Relaxed structures from a DFT study of B on Si's site next to O on C's site in SiC (P63mc); 4H polytype, on the Si site with 4 C at 1.88 to 1.89 Å and the C site with 4 Si at 1.88 to 1.90 Å

They can include metastable forms, forms that only their symmetry keeps from distorting, and reference structures, such as a clean host or a free molecule. Many lattices were held, and may come from another functional. Learned potentials proposed many of the starting structures, and made any amorphous part.

A supercell with the defect (1 B, 79 C, 1 O and 79 Si atoms, charge +1), relaxed in r2SCAN:
160
Lattice="-6.1558 10.6622 0 7.6948 -2.6655 -10.0772 -12.3116 -5.3311 0" pbc="T T T"
Si -3.058 -5.336 -10.076
Si 0.063 -5.323 -10.059
Si -1.531 -2.681 -10.074
Si 1.556 -2.654 -10.062
Si 4.607 -2.648 -10.065
Si -6.168 -0.021 -10.075
Si -3.079 -0.037 -10.072
Si 0.013 -0.019 -10.075
Si 3.079 0.015 -10.074
Si -0.06 5.344 -10.062
B -3.076 5.78 -9.912
C -3.077 5.382 -8.327
C -6.153 -5.325 -8.187
C -3.072 -5.331 -8.187
C -7.696 -2.66 -8.187
C -4.617 -2.669 -8.185
C -1.539 -2.665 -8.185
C 1.535 -2.644 -8.178
C 4.619 -2.644 -8.181
C -9.235 0.003 -8.19
C -6.151 0 -8.187
C -3.08 -0.007 -8.187
C -0.006 0.007 -8.189
C 3.077 0.013 -8.184
C -10.769 2.669 -8.19
C -7.684 2.669 -8.192
C -4.585 2.681 -8.229
C -1.572 2.683 -8.231
C 1.531 2.674 -8.193
C -6.154 5.339 -8.184
C -0.001 5.34 -8.189
Si -4.614 -6.217 -7.56
Si -6.157 -3.552 -7.555
Si -3.077 -3.556 -7.553
Si -0.001 -3.543 -7.551
Si -7.696 -0.886 -7.554
Si -1.54 -0.891 -7.552
Si 4.618 -0.874 -7.553
Si -9.231 1.778 -7.56
Si -6.149 1.779 -7.568
Si -3.078 1.768 -7.561
Si -0.006 1.787 -7.57
Si 3.076 1.787 -7.553
Si -7.69 4.445 -7.558
Si -4.596 4.478 -7.608
Si -1.56 4.48 -7.61
Si 1.535 4.45 -7.559
Si -3.079 7.136 -7.563
Si 0 7.119 -7.559
Si -4.618 -0.898 -7.548
Si 1.538 -0.872 -7.549
C -7.696 -6.216 -5.656
C -6.156 -3.558 -5.654
C -3.078 -3.559 -5.653
C -9.231 -3.546 -5.655
C -10.775 -0.885 -5.666
C -7.691 -0.887 -5.659
C -1.541 -0.889 -5.657
C 1.538 -0.879 -5.657
C -12.313 1.778 -5.667
C -9.229 1.776 -5.666
C -6.144 1.776 -5.673
C -3.08 1.771 -5.67
C -0.009 1.786 -5.675
C -10.771 4.439 -5.662
C -7.691 4.44 -5.661
C -4.607 4.448 -5.698
C -1.554 4.448 -5.7
C -6.162 7.115 -5.655
C -3.083 7.109 -5.67
C -4.616 -0.903 -5.646
Si -4.611 2.673 -5.051
Si -1.545 2.673 -5.052
Si -6.15 5.333 -5.051
Si -3.08 5.334 -5.05
Si -0.008 5.329 -5.054
Si -9.233 -5.324 -5.035
Si -6.154 -5.336 -5.045
Si -7.688 -2.66 -5.026
Si -4.616 -2.682 -5.026
Si -1.546 -2.661 -5.025
Si -9.233 -0.002 -5.04
Si -6.151 -0.005 -5.032
Si -3.079 -0.006 -5.028
Si -0.003 0.007 -5.039
Si -10.771 2.658 -5.046
Si -7.688 2.66 -5.046
Si 1.538 2.671 -5.041
Si -9.231 5.324 -5.047
Si -4.621 8.004 -5.039
Si -1.541 7.996 -5.045
C -10.768 -2.668 -3.151
C -12.318 -0.009 -3.16
C -9.23 -0.009 -3.151
C -10.772 2.649 -3.154
C -13.856 2.657 -3.154
C -7.687 2.651 -3.155
C -4.616 2.669 -3.16
C -1.542 2.664 -3.159
C -6.158 5.33 -3.157
C -3.083 5.33 -3.159
C -9.227 -5.331 -3.145
C -7.673 -2.663 -3.125
C -4.615 -2.711 -3.105
C -6.144 -0.014 -3.138
C -3.085 -0.011 -3.136
C -0.001 0.002 -3.15
C -12.308 5.313 -3.136
C -9.233 5.311 -3.137
C -7.713 8.002 -3.125
C -4.622 7.999 -3.15
Si -10.77 6.169 -2.571
Si -10.77 -4.443 -2.52
Si -7.691 -4.441 -2.522
Si -12.311 -1.784 -2.523
Si -9.224 -1.784 -2.514
Si -6.121 -1.787 -2.468
Si -3.109 -1.784 -2.468
Si -13.855 0.879 -2.525
Si -10.773 0.869 -2.526
Si -7.688 0.872 -2.52
Si -4.615 0.896 -2.516
Si -1.542 0.885 -2.521
Si -12.315 3.523 -2.528
Si -9.228 3.52 -2.529
Si -15.392 3.551 -2.52
Si -6.154 3.552 -2.525
Si -3.078 3.555 -2.524
Si -7.694 6.221 -2.527
Si -4.619 6.221 -2.524
Si -6.164 8.887 -2.515
O -10.771 5.908 -0.743
C -10.756 -4.448 -0.625
C -12.301 -1.788 -0.626
C -9.194 -1.791 -0.62
C -6.022 -1.809 -0.552
C -13.854 0.878 -0.628
C -10.77 0.866 -0.628
C -7.687 0.871 -0.624
C -4.616 0.911 -0.619
C -1.539 0.882 -0.625
C -12.31 3.523 -0.63
C -9.234 3.52 -0.631
C -15.393 3.55 -0.624
C -6.162 3.559 -0.627
C -3.075 3.558 -0.626
C -13.794 6.22 -0.629
C -7.748 6.224 -0.633
C -4.633 6.222 -0.628
C -9.364 8.857 -0.553
C -6.19 8.881 -0.622
Si -13.849 -2.667 0
Si -12.314 -0.014 0.001
Si -15.376 5.327 0
Si -12.337 5.26 -0.009
Si -9.205 5.261 -0.012
Si -6.17 5.334 -0.001
Si -3.086 5.33 0
Si -4.636 7.998 0
Si -6.154 10.66 0
